Relaxed structures: amorphous Hf0.7Sc0.3O1.13N0.48 on GaN

The learned potential PET-MAD made the insulator by melting and quenching. DFT then relaxed each cell, the stacks only partly.

A periodic stack with two interfaces, and hydrogen caps where the channel is cut (Ga120H18Hf30N143O54Sc13), relaxed in r2SCAN:
378
Lattice="9.5674 5.5237 0 -9.5674 5.5237 0 0 0 46.8847" pbc="T T T"
Ga 4.74 2.738 0.013
Ga -6.45 5.489 0.017
Ga -0.057 10.972 -0.001
Ga -3.239 5.494 0.105
Ga -1.639 2.742 0.364
N -0.031 1.798 0.612
N 1.542 4.586 0.61
N 4.765 4.596 0.601
N 7.911 4.567 0.609
N -0.056 7.323 0.634
N 3.138 7.344 0.631
N 3.147 1.819 0.675
N -4.833 4.573 0.665
N -1.611 4.592 0.658
N -3.24 7.343 0.667
N 6.314 7.37 0.666
N 1.526 10.082 0.651
Ga 0.02 1.824 2.617
Ga -4.797 4.596 2.599
Ga -1.588 4.627 2.634
Ga 1.591 4.609 2.559
Ga 4.777 4.603 2.559
Ga -6.378 7.361 2.596
Ga -3.194 7.375 2.597
Ga -0.003 7.365 2.562
Ga 3.173 7.361 2.562
Ga 6.345 7.355 2.63
Ga -1.605 10.116 2.566
Ga 1.589 10.111 2.582
N 0 0 3.237
N -4.784 2.762 3.237
N -1.595 2.762 3.237
N 1.595 2.762 3.237
N 4.784 2.762 3.237
N -6.378 5.524 3.237
N -3.189 5.524 3.237
N 0 5.524 3.237
N 3.189 5.524 3.237
N 6.378 5.524 3.237
N -1.595 8.286 3.237
N 1.595 8.286 3.237
Ga 0 0 5.194
Ga -4.784 2.762 5.194
Ga -1.595 2.762 5.194
Ga 1.595 2.762 5.194
Ga 4.784 2.762 5.194
Ga -6.378 5.524 5.194
Ga -3.189 5.524 5.194
Ga 0 5.524 5.194
Ga 3.189 5.524 5.194
Ga 6.378 5.524 5.194
Ga -1.595 8.286 5.194
Ga 1.595 8.286 5.194
N -3.189 1.841 5.835
N 0 1.841 5.835
N 3.189 1.841 5.835
N -7.973 4.603 5.835
N -4.784 4.603 5.835
N -1.595 4.603 5.835
N 1.595 4.603 5.835
N 4.784 4.603 5.835
N 7.973 4.603 5.835
N -3.189 7.365 5.835
N 0 7.365 5.835
N 3.189 7.365 5.835
Ga -3.189 1.841 7.792
Ga 0 1.841 7.792
Ga 3.189 1.841 7.792
Ga -7.973 4.603 7.792
Ga -4.784 4.603 7.792
Ga -1.595 4.603 7.792
Ga 1.595 4.603 7.792
Ga 4.784 4.603 7.792
Ga 7.973 4.603 7.792
Ga -3.189 7.365 7.792
Ga 0 7.365 7.792
Ga 3.189 7.365 7.792
N 0 0 8.432
N -4.784 2.762 8.432
N -1.595 2.762 8.432
N 1.595 2.762 8.432
N 4.784 2.762 8.432
N -6.378 5.524 8.432
N -3.189 5.524 8.432
N 0 5.524 8.432
N 3.189 5.524 8.432
N 6.378 5.524 8.432
N -1.595 8.286 8.432
N 1.595 8.286 8.432
Ga 0 0 10.389
Ga -4.784 2.762 10.389
Ga -1.595 2.762 10.389
Ga 1.595 2.762 10.389
Ga 4.784 2.762 10.389
Ga -6.378 5.524 10.389
Ga -3.189 5.524 10.389
Ga 0 5.524 10.389
Ga 3.189 5.524 10.389
Ga 6.378 5.524 10.389
Ga -1.595 8.286 10.389
Ga 1.595 8.286 10.389
N -3.189 1.841 11.029
N 0 1.841 11.029
N 3.189 1.841 11.029
N -7.973 4.603 11.029
N -4.784 4.603 11.029
N -1.595 4.603 11.029
N 1.595 4.603 11.029
N 4.784 4.603 11.029
N 7.973 4.603 11.029
N -3.189 7.365 11.029
N 0 7.365 11.029
N 3.189 7.365 11.029
H -3.189 1.841 12.049
H 0 1.841 12.049
H 3.189 1.841 12.049
H -7.973 4.603 12.049
H -1.595 4.603 12.049
H 4.784 4.603 12.049
H -3.189 7.365 12.049
H 0 7.365 12.049
H 3.189 7.365 12.049
H -3.189 1.841 16.009
H 0 1.841 16.009
H 3.189 1.841 16.009
H -7.973 4.603 16.009
H -1.595 4.603 16.009
H 4.784 4.603 16.009
H -3.189 7.365 16.009
H 0 7.365 16.009
H 3.189 7.365 16.009
N -3.189 1.841 17.029
N 0 1.841 17.029
N 3.189 1.841 17.029
N -7.973 4.603 17.029
N -4.784 4.603 17.029
N -1.595 4.603 17.029
N 1.595 4.603 17.029
N 4.784 4.603 17.029
N 7.973 4.603 17.029
N -3.189 7.365 17.029
N 0 7.365 17.029
N 3.189 7.365 17.029
Ga 0 0 17.669
Ga -4.784 2.762 17.669
Ga -1.595 2.762 17.669
Ga 1.595 2.762 17.669
Ga 4.784 2.762 17.669
Ga -6.378 5.524 17.669
Ga -3.189 5.524 17.669
Ga 0 5.524 17.669
Ga 3.189 5.524 17.669
Ga 6.378 5.524 17.669
Ga -1.595 8.286 17.669
Ga 1.595 8.286 17.669
N 0 0 19.626
N -4.784 2.762 19.626
N -1.595 2.762 19.626
N 1.595 2.762 19.626
N 4.784 2.762 19.626
N -6.378 5.524 19.626
N -3.189 5.524 19.626
N 0 5.524 19.626
N 3.189 5.524 19.626
N 6.378 5.524 19.626
N -1.595 8.286 19.626
N 1.595 8.286 19.626
Ga -3.189 1.841 20.266
Ga 0 1.841 20.266
Ga 3.189 1.841 20.266
Ga -7.973 4.603 20.266
Ga -4.784 4.603 20.266
Ga -1.595 4.603 20.266
Ga 1.595 4.603 20.266
Ga 4.784 4.603 20.266
Ga 7.973 4.603 20.266
Ga -3.189 7.365 20.266
Ga 0 7.365 20.266
Ga 3.189 7.365 20.266
N -3.189 1.841 22.223
N 0 1.841 22.223
N 3.189 1.841 22.223
N -7.973 4.603 22.223
N -4.784 4.603 22.223
N -1.595 4.603 22.223
N 1.595 4.603 22.223
N 4.784 4.603 22.223
N 7.973 4.603 22.223
N -3.189 7.365 22.223
N 0 7.365 22.223
N 3.189 7.365 22.223
Ga 0 0 22.863
Ga -4.784 2.762 22.863
Ga -1.595 2.762 22.863
Ga 1.595 2.762 22.863
Ga 4.784 2.762 22.863
Ga -6.378 5.524 22.863
Ga -3.189 5.524 22.863
Ga 0 5.524 22.863
Ga 3.189 5.524 22.863
Ga 6.378 5.524 22.863
Ga -1.595 8.286 22.863
Ga 1.595 8.286 22.863
N 0 0 24.82
N -4.784 2.762 24.82
N -1.595 2.762 24.82
N 1.595 2.762 24.82
N 4.784 2.762 24.82
N -6.378 5.524 24.82
N -3.189 5.524 24.82
N 0 5.524 24.82
N 3.189 5.524 24.82
N 6.378 5.524 24.82
N -1.595 8.286 24.82
N 1.595 8.286 24.82
Ga -3.158 1.84 25.432
Ga -4.777 4.635 25.449
Ga 4.792 4.597 25.45
Ga 3.174 7.366 25.419
Ga 0.006 1.841 25.487
Ga 3.186 1.851 25.474
Ga -7.974 4.611 25.482
Ga -1.586 4.605 25.493
Ga 1.584 4.597 25.477
Ga -3.175 7.374 25.477
Ga -0.004 7.364 25.48
Ga -1.573 10.12 25.476
N -3.116 1.89 27.404
N 0.039 1.869 27.414
N 3.214 1.868 27.416
N -7.923 4.628 27.425
N -4.731 4.645 27.441
N -1.54 4.629 27.443
N 1.616 4.624 27.44
N 4.822 4.614 27.388
N -3.128 7.402 27.407
N 0.036 7.38 27.42
N 3.219 7.398 27.393
N -1.515 10.14 27.405
Ga -4.731 2.785 27.73
Ga 3.228 5.539 27.943
Ga 6.456 5.535 28
Ga -4.735 8.269 28.026
Ga 0.057 0.044 28.137
Ga -1.51 2.813 28.126
Ga 1.623 2.775 28.124
Ga -6.349 5.557 28.064
Ga -3.106 5.576 28.143
Ga 0.035 5.562 28.098
Ga -1.545 8.323 28.118
Ga 1.612 8.326 28.065
O 3.322 5.637 29.816
N 6.439 5.602 29.843
O 4.876 2.839 29.877
O -6.235 5.734 29.899
O 1.622 8.209 29.891
O -1.342 2.788 29.974
O 1.563 2.761 29.96
N -9.395 5.612 30.014
O 0.136 5.614 30.011
N -2.98 5.766 29.97
O -1.264 8.279 29.963
Hf 4.9 4.631 30.622
Hf -1.725 1.022 30.96
Hf 1.891 6.495 31.058
Hf -1.586 6.593 31.113
Hf 1.796 1.05 31.15
Hf -4.648 6.048 31.184
Hf 0.194 9.439 31.157
Sc 0.128 3.815 31.252
O 0.377 7.499 32.138
O 1.77 4.794 32.158
O 8.169 4.794 32.187
O 0.391 2.095 32.276
N -7.856 4.589 32.384
N -6.14 7.042 32.435
N 6.52 7.046 32.411
O -3.162 7.1 32.425
O 3.267 7.132 32.444
O -1.305 5.05 32.46
O 5.045 4.38 32.57
N -4.459 4.576 32.578
Hf 5.102 8.089 33.444
Hf 6.784 5.372 33.615
Hf 1.63 8.262 33.721
Hf -2.869 5.347 33.832
Hf -6.312 5.392 33.816
Sc 3.268 5.433 33.792
Hf -4.666 8.172 33.836
Sc 1.464 2.572 34.056
O 3.228 3.559 34.501
O 3.348 8.968 34.474
O 1.677 6.382 34.629
O -3.075 3.544 34.731
N 5.049 6.288 34.684
O -4.522 6.357 34.704
O -1.349 0.781 34.853
N -7.785 6.313 34.891
O 0.264 8.987 34.855
O -0.041 3.593 35.036
N 6.318 3.705 34.963
O -1.72 6.338 35.404
Sc 0.163 5.504 35.578
Hf 0.205 10.805 35.614
Sc -1.699 2.588 35.843
Hf 5.601 5.335 36.462
Hf -2.323 8.096 36.55
O -1.291 9.712 36.838
O 6.828 6.755 37.164
O 0.926 5.402 37.402
O 3.853 5.42 37.421
O 5.779 3.488 37.545
O 1.607 8.303 37.468
O 3.379 2 37.68
O -0.872 3.079 37.718
N -9.042 5.74 37.674
Hf 2.473 6.725 38.203
O -1.157 7.554 38.393
Hf 0.064 9.156 38.372
Hf -1.141 1.098 38.575
Hf 2.026 1.212 38.793
Hf 4.17 3.474 38.81
Hf 0.341 4.208 38.931
N 2.146 3.355 39.645
O 3.422 7.6 39.727
N 7.848 5.128 39.823
O 1.405 6.058 39.832
N 0.25 1.618 40.04
O 4.696 5.134 39.998
O -6.516 5.508 40.043
O -4.523 7.83 40.158
O -0.84 4.986 40.292
N 0.688 9.02 40.324
Sc -0.341 6.888 40.47
Sc 2.747 9.016 40.907
Hf -0.135 10.789 41.146
Sc 3.131 5.747 41.172
Hf 6.26 5.035 41.339
Hf -5.216 6.445 41.369
Sc 1.284 2.808 41.536
O -5.494 4.625 42.424
O 6.348 6.746 42.362
O 1.811 4.567 42.525
N 2.957 1.811 42.618
N 4.623 4.691 42.624
O -0.35 7.167 42.642
N 2.984 7.364 42.579
N -1.541 10.141 42.569
O 0.022 1.515 42.714
O -3.533 6.526 42.667
O 1.367 10.085 42.795
Sc 7.859 6.327 43.648
Hf 3.37 3.7 43.802
Sc 1.497 6.251 43.846
Sc 4.779 6.438 43.812
Hf -0.259 9.016 43.835
Hf -1.815 6.384 43.931
Hf 3.058 9.019 43.898
Hf -7.998 6.397 43.971
Sc -4.828 6.211 44.228
N 3.119 5.421 44.926
O -0.231 5.48 44.934
N -1.697 8.061 44.941
N 1.402 8.179 44.904
O 1.61 2.576 45.041
N -6.528 5.366 45.028
O 4.555 8.227 45.004
O -0.136 10.938 44.984
O -3.209 5.46 45.144
O 6.436 6.007 45.058
O -4.986 8.063 45.055
Ga -0.033 5.51 46.8
Ga 3.148 5.514 46.787
Ga 6.348 5.528 46.828
Ga -1.658 8.226 46.815
Ga 1.526 8.234 46.79
Ga 1.588 2.755 46.87
Ga 4.707 8.276 46.853

A periodic stack with two interfaces, and hydrogen caps where the channel is cut (Ga120H18Hf30N143O54Sc13), relaxed in r2SCAN:
378
Lattice="9.5674 5.5237 0 -9.5674 5.5237 0 0 0 44.552" pbc="T T T"
Ga -1.614 8.294 0.001
Ga 4.782 8.266 0.022
Ga -0.006 5.501 0.148
Ga 1.582 8.286 0.056
N 0.016 1.84 0.636
N -7.964 4.61 0.643
N -4.787 4.571 0.638
N 1.621 4.582 0.636
N 4.825 4.576 0.583
N 7.985 4.616 0.618
N -6.343 7.341 0.592
N -3.192 7.337 0.632
N 3.197 7.33 0.626
N 6.381 7.335 0.582
N -1.598 4.565 0.661
N -0.016 7.357 0.678
Ga 0 1.841 2.571
Ga -7.974 4.615 2.582
Ga -4.788 4.603 2.582
Ga -1.605 4.592 2.599
Ga 1.604 4.595 2.597
Ga 4.799 4.598 2.561
Ga 7.975 4.612 2.566
Ga -6.371 7.36 2.563
Ga -3.192 7.361 2.58
Ga -0.006 7.371 2.616
Ga 3.192 7.36 2.592
Ga 6.383 7.357 2.561
N 0 0 3.237
N -4.784 2.762 3.237
N -1.595 2.762 3.237
N 1.595 2.762 3.237
N 4.784 2.762 3.237
N -6.378 5.524 3.237
N -3.189 5.524 3.237
N 0 5.524 3.237
N 3.189 5.524 3.237
N 6.378 5.524 3.237
N -1.595 8.286 3.237
N 1.595 8.286 3.237
Ga 0 0 5.194
Ga -4.784 2.762 5.194
Ga -1.595 2.762 5.194
Ga 1.595 2.762 5.194
Ga 4.784 2.762 5.194
Ga -6.378 5.524 5.194
Ga -3.189 5.524 5.194
Ga 0 5.524 5.194
Ga 3.189 5.524 5.194
Ga 6.378 5.524 5.194
Ga -1.595 8.286 5.194
Ga 1.595 8.286 5.194
N -3.189 1.841 5.834
N 0 1.841 5.834
N 3.189 1.841 5.834
N -7.973 4.603 5.834
N -4.784 4.603 5.834
N -1.595 4.603 5.834
N 1.595 4.603 5.834
N 4.784 4.603 5.834
N 7.973 4.603 5.834
N -3.189 7.365 5.834
N 0 7.365 5.834
N 3.189 7.365 5.834
Ga -3.189 1.841 7.791
Ga 0 1.841 7.791
Ga 3.189 1.841 7.791
Ga -7.973 4.603 7.791
Ga -4.784 4.603 7.791
Ga -1.595 4.603 7.791
Ga 1.595 4.603 7.791
Ga 4.784 4.603 7.791
Ga 7.973 4.603 7.791
Ga -3.189 7.365 7.791
Ga 0 7.365 7.791
Ga 3.189 7.365 7.791
N 0 0 8.432
N -4.784 2.762 8.432
N -1.595 2.762 8.432
N 1.595 2.762 8.432
N 4.784 2.762 8.432
N -6.378 5.524 8.432
N -3.189 5.524 8.432
N 0 5.524 8.432
N 3.189 5.524 8.432
N 6.378 5.524 8.432
N -1.595 8.286 8.432
N 1.595 8.286 8.432
Ga 0 0 10.389
Ga -4.784 2.762 10.389
Ga -1.595 2.762 10.389
Ga 1.595 2.762 10.389
Ga 4.784 2.762 10.389
Ga -6.378 5.524 10.389
Ga -3.189 5.524 10.389
Ga 0 5.524 10.389
Ga 3.189 5.524 10.389
Ga 6.378 5.524 10.389
Ga -1.595 8.286 10.389
Ga 1.595 8.286 10.389
N -3.189 1.841 11.029
N 0 1.841 11.029
N 3.189 1.841 11.029
N -7.973 4.603 11.029
N -4.784 4.603 11.029
N -1.595 4.603 11.029
N 1.595 4.603 11.029
N 4.784 4.603 11.029
N 7.973 4.603 11.029
N -3.189 7.365 11.029
N 0 7.365 11.029
N 3.189 7.365 11.029
H -3.189 1.841 12.049
H 0 1.841 12.049
H 3.189 1.841 12.049
H -7.973 4.603 12.049
H -1.595 4.603 12.049
H 4.784 4.603 12.049
H -3.189 7.365 12.049
H 0 7.365 12.049
H 3.189 7.365 12.049
H -3.189 1.841 16.009
H 0 1.841 16.009
H 3.189 1.841 16.009
H -7.973 4.603 16.009
H -1.595 4.603 16.009
H 4.784 4.603 16.009
H -3.189 7.365 16.009
H 0 7.365 16.009
H 3.189 7.365 16.009
N -3.189 1.841 17.029
N 0 1.841 17.029
N 3.189 1.841 17.029
N -7.973 4.603 17.029
N -4.784 4.603 17.029
N -1.595 4.603 17.029
N 1.595 4.603 17.029
N 4.784 4.603 17.029
N 7.973 4.603 17.029
N -3.189 7.365 17.029
N 0 7.365 17.029
N 3.189 7.365 17.029
Ga 0 0 17.669
Ga -4.784 2.762 17.669
Ga -1.595 2.762 17.669
Ga 1.595 2.762 17.669
Ga 4.784 2.762 17.669
Ga -6.378 5.524 17.669
Ga -3.189 5.524 17.669
Ga 0 5.524 17.669
Ga 3.189 5.524 17.669
Ga 6.378 5.524 17.669
Ga -1.595 8.286 17.669
Ga 1.595 8.286 17.669
N 0 0 19.626
N -4.784 2.762 19.626
N -1.595 2.762 19.626
N 1.595 2.762 19.626
N 4.784 2.762 19.626
N -6.378 5.524 19.626
N -3.189 5.524 19.626
N 0 5.524 19.626
N 3.189 5.524 19.626
N 6.378 5.524 19.626
N -1.595 8.286 19.626
N 1.595 8.286 19.626
Ga -3.189 1.841 20.266
Ga 0 1.841 20.266
Ga 3.189 1.841 20.266
Ga -7.973 4.603 20.266
Ga -4.784 4.603 20.266
Ga -1.595 4.603 20.266
Ga 1.595 4.603 20.266
Ga 4.784 4.603 20.266
Ga 7.973 4.603 20.266
Ga -3.189 7.365 20.266
Ga 0 7.365 20.266
Ga 3.189 7.365 20.266
N -3.189 1.841 22.223
N 0 1.841 22.223
N 3.189 1.841 22.223
N -7.973 4.603 22.223
N -4.784 4.603 22.223
N -1.595 4.603 22.223
N 1.595 4.603 22.223
N 4.784 4.603 22.223
N 7.973 4.603 22.223
N -3.189 7.365 22.223
N 0 7.365 22.223
N 3.189 7.365 22.223
Ga 0 0 22.863
Ga -4.784 2.762 22.863
Ga -1.595 2.762 22.863
Ga 1.595 2.762 22.863
Ga 4.784 2.762 22.863
Ga -6.378 5.524 22.863
Ga -3.189 5.524 22.863
Ga 0 5.524 22.863
Ga 3.189 5.524 22.863
Ga 6.378 5.524 22.863
Ga -1.595 8.286 22.863
Ga 1.595 8.286 22.863
N 0 0 24.82
N -4.784 2.762 24.82
N -1.595 2.762 24.82
N 1.595 2.762 24.82
N 4.784 2.762 24.82
N -6.378 5.524 24.82
N -3.189 5.524 24.82
N 0 5.524 24.82
N 3.189 5.524 24.82
N 6.378 5.524 24.82
N -1.595 8.286 24.82
N 1.595 8.286 24.82
Ga 1.593 4.599 25.441
Ga -0.009 7.369 25.442
Ga 3.187 7.369 25.439
Ga -3.197 1.845 25.483
Ga 0 1.844 25.495
Ga 3.196 1.848 25.495
Ga -7.982 4.617 25.481
Ga -4.789 4.612 25.484
Ga -1.6 4.599 25.47
Ga 4.796 4.595 25.468
Ga 7.98 4.616 25.5
Ga -3.189 7.366 25.476
N -8.018 4.632 27.442
N -4.818 4.641 27.445
N -1.591 4.603 27.415
N 1.599 4.619 27.391
N 4.81 4.604 27.426
N -3.176 7.384 27.409
N -0.032 7.384 27.385
N 3.159 7.378 27.381
N 0.004 1.875 27.458
N 3.201 1.883 27.465
N 7.984 4.664 27.489
N 6.32 7.387 27.452
Ga -4.849 2.812 28.05
Ga 0.007 5.545 27.964
Ga 3.2 5.528 27.957
Ga 1.556 8.291 27.974
Ga -1.628 2.761 28.12
Ga 1.601 2.803 28.08
Ga -3.182 5.544 28.106
Ga 6.367 5.546 28.098
Ga -6.43 5.559 28.119
Ga -4.739 8.303 28.132
Ga -1.611 8.317 28.073
Ga 0.008 0.066 28.198
O 3.308 5.455 29.808
O 1.439 8.241 29.842
O 0.113 5.563 29.86
O 4.244 8.267 29.915
O -1.476 8.399 29.911
N -1.732 2.723 30.002
O 1.699 2.979 29.97
N -3.095 5.511 29.977
N -6.608 5.602 30.026
O 6.315 5.64 30.017
O -4.467 8.201 29.973
O 0.027 0.41 30.084
Hf -1.59 4.54 30.771
Sc -4.738 6.424 30.804
Hf 4.653 6.593 30.959
Sc -0.097 7.407 30.962
Hf 2.651 9.363 30.962
Hf -1.67 1.027 31.192
Hf 1.954 4.702 31.194
Hf 1.585 1.398 31.336
Sc -2.868 8.717 31.442
O 0.199 5.053 32.201
O -6.214 6.647 32.341
O -0.247 1.994 32.379
O 8.139 4.727 32.383
N 3.223 6.028 32.364
O -1.464 7.467 32.368
O -8.084 5.125 32.499
N 6.12 6.923 32.482
O -3.909 7.185 32.498
O 1.056 8.25 32.547
O 2.088 3.233 32.556
N -5.626 3.485 32.583
O 5.225 4.139 32.575
O -2.29 4.327 32.695
Sc 4.034 2.661 33.48
Hf -3.777 3.15 33.566
Hf -0.138 3.654 33.624
Hf 2.61 7.529 33.59
Sc -2.443 6.358 33.651
Hf -0.041 9.849 33.693
Sc -6.328 5.145 33.787
Hf 5.209 5.551 33.929
O -4.293 4.919 34.616
O 4.531 7.416 34.813
O -1.842 2.722 34.867
O 3.837 4.324 34.893
N -0.93 5.464 34.889
O -6.343 6.794 35.039
O 2.343 9.263 34.987
O 0.139 0.425 35.119
O -0.842 8.558 35.081
O 1.056 3.363 35.224
O 6.75 5.155 35.177
O -3.499 7.503 35.182
N 1.866 6.606 35.317
Hf -0.002 6.885 36.04
Hf -1.619 1.019 36.175
Hf 2.416 4.78 36.229
Sc -1.227 4.131 36.343
Hf -4.426 6.062 36.315
Hf 1.636 1.488 36.425
Hf -2.617 8.899 36.49
Hf 3.077 8.023 36.589
O -0.31 2.271 37.205
O -2.881 4.944 37.268
O -3.159 1.828 37.428
O 5.327 4.172 37.393
O 8.165 4.914 37.407
N 0.199 5.306 37.533
O -5.987 6.624 37.457
O 2.22 3.191 37.623
O -5.343 3.937 37.554
N 3.306 6.163 37.606
O -1.14 7.919 37.619
O -8.303 5.498 37.798
O -3.538 7.304 37.757
O 1.435 8.192 37.779
Sc 5.205 5.82 38.441
Sc 4.297 2.755 38.63
Hf -3.523 3.437 38.7
Hf 0.012 9.595 38.66
Hf 0.306 3.561 38.876
Sc -6.462 5.318 38.925
Hf -1.907 6.374 38.889
Hf 1.823 6.413 39.174
N -1.746 4.283 39.564
O -0.133 7.238 39.891
O -4.699 4.579 40.142
O 6.071 7.412 40.128
N 1.449 4.584 40.2
N 4.787 4.559 40.161
N -6.248 7.166 40.175
O -1.413 10.04 40.158
O 1.675 10.055 40.194
O 0.062 1.975 40.315
O -3.088 7.273 40.28
N 3.153 7.329 40.348
Sc 3.159 3.693 41.4
Hf 4.689 6.298 41.448
Hf -2.909 9.163 41.376
Hf -1.413 0.911 41.499
Hf -4.656 6.342 41.554
Hf -7.907 6.469 41.571
Hf 2.904 8.964 41.602
Sc -3.177 3.652 41.677
Sc 0.084 3.774 41.808
Hf -0.087 7.309 41.946
N 6.458 5.483 42.434
N -6.354 5.434 42.534
O -4.654 8.211 42.516
N 0.043 0.207 42.592
N -1.59 2.713 42.556
N 1.7 2.764 42.591
N -3.32 5.345 42.649
O 4.681 8.187 42.602
O 3.427 5.33 42.675
N 1.499 8.215 42.729
N -1.645 8.274 42.666
O -0.044 5.524 42.806
Ga 6.419 5.5 44.407
Ga -1.575 2.737 44.488
Ga 1.617 2.73 44.508
Ga -9.548 5.52 44.474
Ga -6.365 5.482 44.478
Ga -3.173 5.49 44.504
Ga 3.207 5.487 44.542
Ga -4.75 8.258 44.504
